Relaxed structures: Pnma LaLuO3(100) on R-3 CaSnO3(10-14)

1 cell of LaLuO3(100) on 1 of CaSnO3(10-14), with [001] along [1-210]; the film is strained by −1.9% and −4.8% in the plane and +3.0% along its normal. The learned potential PET-MAD placed the film on the substrate, for up to three pairs of terminations. DFT then relaxed up to 6 Å on each side of the interface, with the rest of the substrate held and the rest of the film rigid, and the same atoms of each slab alone.

The interface (14 Ca, 14 La, 14 Lu, 84 O and 14 Sn atoms), relaxed in r2SCAN+rVV10:
140
Lattice="5.5036 0 0 0 8.1387 0 0 0 56" pbc="T T F"
O 3.832 0.21 7.298
O 5.064 5.6 7.922
O 0.91 1.284 8.008
Sn 5.427 7.565 8.267
Ca 5.488 3.33 8.378
Ca 2.918 5.326 8.682
Sn 2.73 0.902 8.819
O 3.362 2.914 9.019
O 1.753 7.175 9.15
O 4.33 8.088 9.916
O 1.128 4.163 10.148
O 2.09 1.298 10.823
O 3.705 5.09 10.874
Sn 2.743 3.206 11.089
Ca 2.737 7.132 11.356
Ca 0.01 0.783 11.622
Sn 0.004 4.688 11.799
O 4.544 2.817 12.008
O 0.659 6.604 12.113
O 1.628 3.708 12.759
O 3.876 7.909 13.14
O 4.838 5.008 13.8
O 0.962 0.671 13.861
Sn 0 6.93 14.091
Ca 0 2.704 14.287
Ca 2.752 4.496 14.59
Sn 2.752 0.269 14.786
O 1.79 6.528 15.016
O 3.418 2.191 15.077
O 4.379 7.429 15.737
O 1.124 3.492 16.118
O 2.086 0.591 16.777
O 3.713 4.393 16.839
Sn 2.752 2.513 17.068
Ca 2.752 6.425 17.265
Ca 0 0.079 17.567
Sn 0 3.991 17.764
O 4.542 2.111 17.994
O 0.666 5.913 18.055
O 1.628 3.012 18.714
O 3.876 7.213 19.096
O 4.838 4.312 19.755
O 0.962 8.114 19.816
Sn 0 6.234 20.046
Ca 0 2.008 20.242
Ca 2.752 3.8 20.545
Sn 2.752 7.713 20.741
O 3.418 1.496 21.033
O 1.79 5.833 20.971
O 4.379 6.734 21.692
O 1.124 2.796 22.073
O 2.091 8.026 22.715
O 3.695 3.698 22.866
Sn 2.738 1.807 23.015
Ca 2.748 5.739 23.215
Ca 5.497 7.583 23.506
Sn 5.502 3.259 23.751
O 4.504 1.439 23.989
O 0.675 5.165 23.986
O 1.565 2.235 24.641
O 3.97 6.494 24.979
O 1.002 7.465 25.641
O 4.998 3.62 25.918
Sn 0.119 5.589 25.962
Ca 2.8 3.077 26.284
Ca 0.037 1.244 26.405
Sn 2.832 7.164 26.538
O 2.003 5.218 26.705
O 3.368 0.916 26.758
O 4.568 6.281 27.604
O 2.118 2.897 28.441
O 2.087 7.332 28.464
O 5.232 1.084 28.902
La 2.943 5.098 29.163
Lu 0.182 7.157 29.379
La 2.952 1.06 29.597
Lu 0.302 3.022 29.553
O 0.715 5.099 29.756
O 4.026 3.513 30.625
O 4.013 6.677 30.644
O 1.231 2.571 31.306
O 1.177 7.601 31.276
O 3.603 1.042 32.101
La 0.08 5.158 32.125
Lu 2.934 7.174 32.439
Lu 2.969 3.055 32.474
O 2.342 5.111 32.724
La 0.292 1.013 32.865
O 4.662 3.574 33.696
O 4.651 6.697 33.689
O 1.914 2.571 34.33
O 1.914 7.659 34.33
O 5.061 1.045 35.239
La 3.056 5.114 35.17
Lu 0.197 3.081 35.539
Lu 0.197 7.148 35.539
O 0.838 5.115 35.84
La 2.841 1.045 35.908
O 3.986 3.59 36.747
O 3.983 6.64 36.747
O 1.234 2.571 37.398
O 1.232 7.657 37.4
La 0.091 5.115 38.238
O 3.591 1.045 38.306
Lu 2.95 3.08 38.607
Lu 2.95 7.149 38.606
O 2.309 5.115 38.907
La 0.306 1.045 38.977
O 4.665 3.589 39.816
O 4.666 6.641 39.815
O 1.914 2.571 40.466
O 1.914 7.659 40.466
La 3.056 5.114 41.305
O 5.061 1.045 41.375
Lu 0.197 3.081 41.674
Lu 0.197 7.148 41.674
La 2.841 1.045 42.043
O 0.838 5.115 41.975
O 3.986 3.59 42.882
O 3.983 6.64 42.882
O 1.234 2.571 43.534
O 1.232 7.657 43.535
La 0.099 5.115 44.342
O 3.598 1.046 44.466
Lu 2.939 3.084 44.763
Lu 2.938 7.146 44.762
O 2.304 5.115 45.088
La 0.341 1.045 45.162
O 4.72 3.534 45.909
O 4.718 6.693 45.909
O 1.852 2.543 46.569
O 1.85 7.687 46.569
La 2.98 5.116 47.575
O 5.26 1.046 47.715
Lu 0.098 3.171 47.764
Lu 0.095 7.059 47.765
La 2.972 1.048 48.137
O 0.806 5.114 48.18
O 3.692 3.214 48.701
O 3.69 7.017 48.699

The strained slab of Pnma LaLuO3(100) alone (14 La, 14 Lu and 42 O atoms), relaxed in r2SCAN+rVV10:
70
Lattice="5.5036 0 0 0 8.1387 0 0 0 33.6" pbc="T T F"
O 2.202 2.958 6.745
O 2.202 7.284 6.745
O 5.119 1.052 7.232
La 2.93 5.121 7.304
O 0.571 5.121 7.626
Lu 0.296 2.996 7.662
Lu 0.296 7.246 7.662
La 2.927 1.052 7.85
O 4.061 3.602 8.86
O 4.061 6.64 8.86
O 1.194 2.645 9.495
O 1.194 7.597 9.495
O 3.585 1.052 10.332
La 0.052 5.121 10.268
Lu 2.957 3.079 10.652
Lu 2.957 7.163 10.652
O 2.316 5.121 10.911
La 0.29 1.052 11.063
O 4.655 3.577 11.886
O 4.655 6.664 11.886
O 1.911 2.578 12.52
O 1.911 7.665 12.521
O 5.058 1.051 13.43
La 3.053 5.121 13.36
Lu 0.194 3.087 13.729
Lu 0.195 7.154 13.729
O 0.835 5.121 14.03
La 2.838 1.051 14.098
O 3.983 3.597 14.937
O 3.98 6.646 14.937
O 1.231 2.578 15.588
O 1.229 7.663 15.59
La 0.088 5.121 16.429
O 3.588 1.052 16.496
Lu 2.947 3.086 16.797
Lu 2.947 7.156 16.796
O 2.307 5.121 17.097
La 0.303 1.051 17.167
O 4.662 3.595 18.006
O 4.663 6.647 18.005
O 1.911 2.578 18.656
O 1.911 7.665 18.656
La 3.053 5.121 19.496
O 5.058 1.051 19.565
Lu 0.194 3.087 19.865
Lu 0.195 7.154 19.865
La 2.838 1.051 20.233
O 0.835 5.121 20.165
O 3.983 3.597 21.073
O 3.98 6.646 21.072
O 1.231 2.578 21.724
O 1.229 7.663 21.725
La 0.096 5.121 22.532
O 3.595 1.052 22.657
Lu 2.936 3.09 22.953
Lu 2.935 7.152 22.952
O 2.301 5.121 23.278
La 0.338 1.051 23.352
O 4.717 3.541 24.099
O 4.715 6.699 24.099
O 1.849 2.549 24.76
O 1.847 7.693 24.76
La 2.978 5.122 25.765
O 5.257 1.052 25.905
Lu 0.095 3.178 25.955
Lu 0.092 7.065 25.956
La 2.969 1.054 26.328
O 0.803 5.121 26.37
O 3.689 3.22 26.892
O 3.687 7.024 26.89
